Relaxed structures from a DFT study of the reaction C2H2(g) → C2H2* (addition to dangling bonds; one C atom bonds to each site) at two neighbouring top atoms (bare Si and bare Si) on otherwise H-covered 4H-SiC(0001)

They can include metastable forms and reference structures, such as a clean host or a free molecule. Learned potentials proposed many of the starting structures, and made any amorphous part.

A slab (C50H24Si48), relaxed in r2SCAN+rVV10 with the first 36 atoms held:
122
Lattice="10.6518 0 0 -5.3259 9.2247 0 0 0 25" pbc="T T F"
H 1.775 0 6
H 7.101 0 6
H -0.888 1.538 6
H 4.438 1.538 6
H 1.775 3.075 6
H 7.101 3.075 6
H -0.888 4.612 6
H 4.438 4.612 6
H -3.551 6.15 6
H 1.775 6.15 6
H -0.888 7.687 6
H 4.438 7.687 6
C 1.775 0 7.08
C 7.101 0 7.08
C -0.888 1.538 7.08
C 4.438 1.538 7.08
C 1.775 3.075 7.08
C 7.101 3.075 7.08
C -0.888 4.612 7.08
C 4.438 4.612 7.08
C -3.551 6.15 7.08
C 1.775 6.15 7.08
C -0.888 7.687 7.08
C 4.438 7.687 7.08
Si 3.551 0 7.707
Si 8.877 0 7.707
Si 0.888 1.538 7.707
Si 6.213 1.538 7.707
Si -1.775 3.075 7.707
Si 3.551 3.075 7.707
Si 0.888 4.612 7.707
Si 6.213 4.612 7.707
Si -1.775 6.15 7.707
Si 3.551 6.15 7.707
Si -4.438 7.687 7.707
Si 0.888 7.687 7.707
C 0.887 1.537 9.588
C 6.212 1.538 9.588
C -1.777 3.078 9.585
C 3.551 3.077 9.588
C 0.89 4.615 9.587
C 6.212 4.615 9.591
C 3.552 6.149 9.593
C -1.774 6.151 9.594
C -4.436 7.685 9.587
C 0.886 7.684 9.591
C -1.775 9.223 9.588
C 3.549 9.222 9.585
Si 2.667 1.537 10.217
Si 7.99 1.538 10.215
Si -0.001 3.082 10.213
Si 5.326 3.077 10.223
Si -2.665 4.615 10.222
Si 2.662 4.612 10.229
Si 0.001 6.145 10.232
Si 5.327 6.154 10.232
Si -2.664 7.688 10.229
Si 2.66 7.685 10.222
Si 0 9.223 10.223
Si 5.325 9.218 10.214
C 2.665 1.537 12.102
C 7.994 1.538 12.098
C -0.004 3.085 12.094
C 5.327 3.078 12.113
C 2.664 4.61 12.125
C 7.984 4.617 12.111
C 0.003 6.139 12.132
C 5.329 6.16 12.132
C -2.662 7.689 12.126
C 2.658 7.682 12.111
C 0.001 9.222 12.113
C 5.321 9.214 12.094
Si 3.551 0.005 12.746
Si 0.875 1.538 12.684
Si 6.221 1.538 12.725
Si -1.777 3.08 12.724
Si 3.551 3.07 12.746
Si 6.212 4.616 12.747
Si 3.55 6.152 12.75
Si 0.886 7.684 12.747
Si 3.548 9.22 12.724
Si 0.893 4.597 12.769
Si -1.776 6.148 12.75
Si -4.433 7.703 12.769
C 0.85 1.538 14.516
C 3.553 0.011 14.635
C 6.231 1.537 14.596
C 3.553 3.065 14.635
C 8.869 3.083 14.603
C 6.209 4.619 14.635
C -1.775 6.147 14.636
C 3.551 6.153 14.636
C 0.883 7.681 14.635
C 3.543 9.217 14.603
C 0.901 4.579 14.694
C -4.425 7.721 14.693
Si 7.103 0.002 15.23
Si 4.474 1.538 15.241
Si 9.749 1.537 15.194
Si 7.103 3.073 15.23
Si 4.431 4.61 15.248
Si -0.895 7.69 15.248
Si 1.767 0.095 15.256
Si 1.767 2.98 15.256
Si -0.896 4.601 15.258
Si 1.779 6.146 15.266
Si -3.548 6.154 15.266
Si 4.43 7.698 15.258
H 7.109 0.02 16.722
H 4.597 1.538 16.721
H 9.716 1.538 16.679
H 7.109 3.055 16.722
H -0.94 4.589 16.75
H 4.426 4.615 16.742
H -0.9 7.685 16.742
H 4.386 7.71 16.75
H -3.533 6.124 16.759
H 1.794 6.176 16.759
C 1.856 0.86 16.997
C 1.857 2.215 16.997
H 2.061 0.324 17.923
H 2.062 2.751 17.922
